Relaxed surfaces of SnCs2F4 (Pnma)

Miller indices refer to the conventional cell with roughly a = 7.9 Å, b = 6.1 Å, c = 13.8 Å. A slab's termination, or an adsorbate's site, needn't be the most stable one. Unless it was free, the lattice is the bulk crystal's, which may come from another functional.

A (001) slab (8 Cs, 16 F and 4 Sn atoms), relaxed in r2SCAN:
28
Lattice="6.1461 0 0 0 8.0507 0 0 0 29.1104" pbc="T T F"
Cs 1.537 7.937 8.358
F 4.61 0.182 8.779
F 3.196 5.96 9.78
F 6.024 5.96 9.78
Cs 4.61 3.092 10.161
F 1.537 2.248 10.269
Sn 4.61 7.135 10.662
Sn 1.537 0.912 12.051
Cs 1.537 4.864 12.112
F 4.61 5.476 12.194
F 0.06 2.196 12.641
F 3.013 2.196 12.641
F 1.537 0.337 14.103
Cs 4.61 7.815 14.476
Cs 4.61 3.79 14.635
F 1.537 4.362 15.008
F 0.06 6.222 16.469
F 3.013 6.222 16.469
F 4.61 1.451 16.917
Cs 1.537 0.838 16.998
Sn 1.537 4.938 17.059
Sn 4.61 3.11 18.449
F 1.537 6.274 18.842
Cs 4.61 7.117 18.95
F 3.196 1.935 19.33
F 6.024 1.935 19.33
F 4.61 4.208 20.332
Cs 1.537 3.911 20.752

A (001) slab (8 Cs, 16 F and 4 Sn atoms), relaxed in r2SCAN:
28
Lattice="6.1461 0 0 0 8.0507 0 0 0 28.0783" pbc="T T F"
Sn 4.61 2.994 8.115
Cs 4.61 7.038 8.768
F 1.537 6.43 8.898
F 3.2 1.865 8.989
F 6.019 1.865 8.989
F 4.61 4.179 9.765
Cs 1.537 4.251 10.547
Cs 1.537 0.252 10.924
F 4.61 0.016 11.486
F 3.171 5.865 12.55
F 6.048 5.865 12.55
Cs 4.61 3.069 12.972
F 1.537 2.638 13.142
Sn 4.61 7.051 13.38
Sn 1.537 1 14.698
F 4.61 5.413 14.936
Cs 1.537 4.982 15.106
F 0.098 2.186 15.529
F 2.975 2.186 15.529
F 1.537 8.035 16.592
Cs 4.61 7.798 17.154
Cs 4.61 3.799 17.531
F 1.537 3.872 18.313
F 0.127 6.186 19.09
F 2.946 6.186 19.09
F 4.61 1.621 19.181
Cs 1.537 1.013 19.31
Sn 1.537 5.057 19.963

A (102) slab (24 Cs, 48 F and 12 Sn atoms), relaxed in r2SCAN with the first 35 atoms held:
84
Lattice="6.1461 0 0 0 20.7082 0 0 0 31.2307" pbc="T T F"
Cs 1.537 17.641 12.681
Sn 4.61 20.376 12.672
F 4.61 18.11 12.916
F 4.61 5.591 13.253
F 1.537 8.624 13.618
Cs 1.537 11.757 13.556
Cs 1.537 5.449 13.824
Cs 4.61 15.259 13.759
Cs 4.61 8.951 14.027
F 4.61 12.084 13.965
F 1.537 15.117 14.331
F 1.537 2.598 14.668
Sn 1.537 0.332 14.911
Cs 4.61 3.067 14.902
F 1.537 19.101 15.805
F 3.157 10.891 16.097
F 6.062 10.891 16.097
Cs 4.61 18.572 16.063
Sn 4.61 12.32 16.233
F 0.084 0.763 16.279
F 2.989 0.763 16.279
F 3.157 5.496 16.366
F 6.062 5.496 16.366
Sn 1.537 14.648 16.413
F 0.084 16.076 16.549
F 2.989 16.076 16.549
Cs 1.537 8.396 16.582
F 4.61 7.866 16.841
Cs 1.537 3.193 17.744
Sn 4.61 5.928 17.735
F 4.61 3.661 17.978
F 4.61 11.851 18.315
Cs 1.537 18.017 18.618
F 1.537 14.884 18.681
Cs 4.61 0.81 18.822
F 4.61 20.035 8.24
Cs 1.537 19.967 8.612
F 1.537 2.238 8.704
Cs 1.537 5.105 8.653
F 4.61 5.771 8.92
Cs 4.61 8.846 8.859
Cs 4.61 2.031 8.954
F 1.537 8.533 9.175
Sn 1.537 14.858 9.818
F 1.537 17.068 9.751
Cs 4.61 17.657 9.825
F 1.537 12.957 10.849
Cs 4.61 12.43 11.011
F 3.143 4.58 11.078
F 6.076 4.58 11.078
F 0.021 15.224 11.149
F 3.052 15.224 11.149
Sn 4.61 5.984 11.162
Sn 1.537 8.317 11.331
F 0.079 9.758 11.346
F 2.994 9.758 11.346
F 3.155 19.988 11.301
F 6.064 19.988 11.301
Cs 1.537 2.086 11.56
F 4.61 1.631 11.852
Cs 1.537 11.723 18.93
Cs 4.61 14.949 19.106
F 4.61 18.571 19.232
F 1.537 8.92 19.63
Sn 1.537 6.608 19.913
Cs 4.61 9.313 19.96
F 1.537 20.377 20.4
F 0.098 2.034 20.806
F 2.975 2.034 20.806
F 1.537 4.748 20.871
F 3.18 16.988 20.996
F 6.039 16.988 20.996
F 0.108 7.118 21.264
F 2.965 7.118 21.264
Sn 4.61 18.365 21.287
Cs 4.61 4.55 21.423
F 3.081 11.879 21.505
F 6.138 11.879 21.505
Sn 1.537 1.099 21.849
Cs 1.537 14.605 21.817
F 4.61 14.127 21.875
Cs 1.537 9.418 22.663
F 4.61 10.036 22.803
Sn 4.61 12.186 22.855

A (102) slab (24 Cs, 48 F and 12 Sn atoms), relaxed in r2SCAN with the first 42 atoms held:
84
Lattice="6.1461 0 0 0 20.7082 0 0 0 32.6457" pbc="T T F"
Cs 1.537 17.641 12.681
Sn 4.61 20.376 12.672
F 4.61 18.11 12.916
F 4.61 5.591 13.253
F 1.537 8.624 13.618
Cs 1.537 11.757 13.556
Cs 1.537 5.449 13.824
Cs 4.61 15.259 13.759
Cs 4.61 8.951 14.027
F 4.61 12.084 13.965
F 1.537 15.117 14.331
F 1.537 2.598 14.668
Sn 1.537 0.332 14.911
Cs 4.61 3.067 14.902
F 1.537 19.101 15.805
F 3.157 10.891 16.097
F 6.062 10.891 16.097
Cs 4.61 18.572 16.063
Sn 4.61 12.32 16.233
F 0.084 0.763 16.279
F 2.989 0.763 16.279
F 3.157 5.496 16.366
F 6.062 5.496 16.366
Sn 1.537 14.648 16.413
F 0.084 16.076 16.549
F 2.989 16.076 16.549
Cs 1.537 8.396 16.582
F 4.61 7.866 16.841
Cs 1.537 3.193 17.744
Sn 4.61 5.928 17.735
F 4.61 3.661 17.978
F 4.61 11.851 18.315
Cs 1.537 18.017 18.618
F 1.537 14.884 18.681
Cs 4.61 0.81 18.822
Cs 1.537 11.709 18.887
F 4.61 18.344 19.028
Cs 4.61 15.211 19.09
F 1.537 0.668 19.393
F 1.537 8.858 19.73
Sn 1.537 6.591 19.974
Cs 4.61 9.327 19.964
F 4.61 19.349 7.938
Cs 1.537 19.326 8.089
F 1.537 1.298 8.592
Cs 4.61 1.259 8.783
F 1.537 16.874 9.848
Sn 1.537 14.685 9.853
Cs 4.61 17.448 9.947
F 1.537 12.741 10.826
Cs 4.61 12.338 10.863
F 3.12 4.465 11.229
F 6.099 4.465 11.229
Sn 4.61 5.776 11.212
F 0.029 15.011 11.207
F 3.044 15.011 11.207
Cs 1.537 1.923 11.273
F 3.192 19.927 11.286
F 6.027 19.927 11.286
Sn 1.537 8.494 11.515
F 0.083 9.864 11.597
F 2.99 9.864 11.597
F 4.61 1.592 11.803
F 1.537 4.668 20.842
F 3.156 17.104 21.048
F 6.063 17.104 21.048
Sn 4.61 18.474 21.131
Sn 1.537 0.483 21.433
F 0.047 1.795 21.416
F 3.026 1.795 21.416
Cs 4.61 4.336 21.373
F 0.119 7.041 21.359
F 2.954 7.041 21.359
F 3.103 11.957 21.439
F 6.117 11.957 21.439
F 4.61 14.227 21.82
Cs 1.537 14.63 21.783
Cs 1.537 9.52 22.699
F 4.61 10.094 22.798
Sn 4.61 12.283 22.793
Cs 1.537 5.001 23.863
F 4.61 4.962 24.054
Cs 4.61 7.642 24.557
F 1.537 7.619 24.707

A (001) slab (16 Cs, 32 F and 8 Sn atoms), relaxed in r2SCAN with the first 32 atoms held:
56
Lattice="6.1461 0 0 0 8.0507 0 0 0 42.1326" pbc="T T F"
F 1.537 0.017 13.876
Cs 4.61 7.818 14.409
Cs 4.61 3.793 14.701
F 1.537 4.042 15.235
F 0.084 6.183 16.356
F 2.989 6.183 16.356
Cs 1.537 0.943 16.745
F 4.61 1.454 16.858
Sn 1.537 4.987 17.149
Sn 4.61 3.063 18.473
F 1.537 6.597 18.764
Cs 4.61 7.108 18.876
F 3.157 1.867 19.265
F 6.062 1.867 19.265
F 4.61 4.009 20.387
Cs 1.537 4.258 20.92
Cs 1.537 0.232 21.212
F 4.61 8.034 21.746
F 3.157 5.893 22.867
F 6.062 5.893 22.867
Cs 4.61 3.083 23.256
F 1.537 2.571 23.369
Sn 4.61 7.089 23.66
Sn 1.537 0.962 24.984
F 4.61 5.479 25.275
Cs 1.537 4.968 25.387
F 0.084 2.158 25.776
F 2.989 2.158 25.776
F 1.537 0.017 26.898
Cs 4.61 7.818 27.432
Cs 4.61 3.793 27.723
F 1.537 4.042 28.257
Cs 1.537 7.843 8.337
F 4.61 0.115 8.768
F 3.192 5.919 9.822
F 6.028 5.919 9.822
Cs 4.61 3.107 10.205
F 1.537 2.375 10.279
Sn 4.61 7.116 10.667
Sn 1.537 0.906 11.932
F 4.61 5.474 12.238
Cs 1.537 4.891 12.269
F 0.084 2.132 12.69
F 2.989 2.132 12.69
F 0.084 6.158 29.443
F 2.989 6.158 29.443
Cs 1.537 0.866 29.864
F 4.61 1.449 29.894
Sn 1.537 4.931 30.201
Sn 4.61 3.09 31.466
F 1.537 6.4 31.854
Cs 4.61 7.132 31.927
F 3.192 1.894 32.31
F 6.028 1.894 32.31
F 4.61 4.14 33.364
Cs 1.537 3.818 33.796
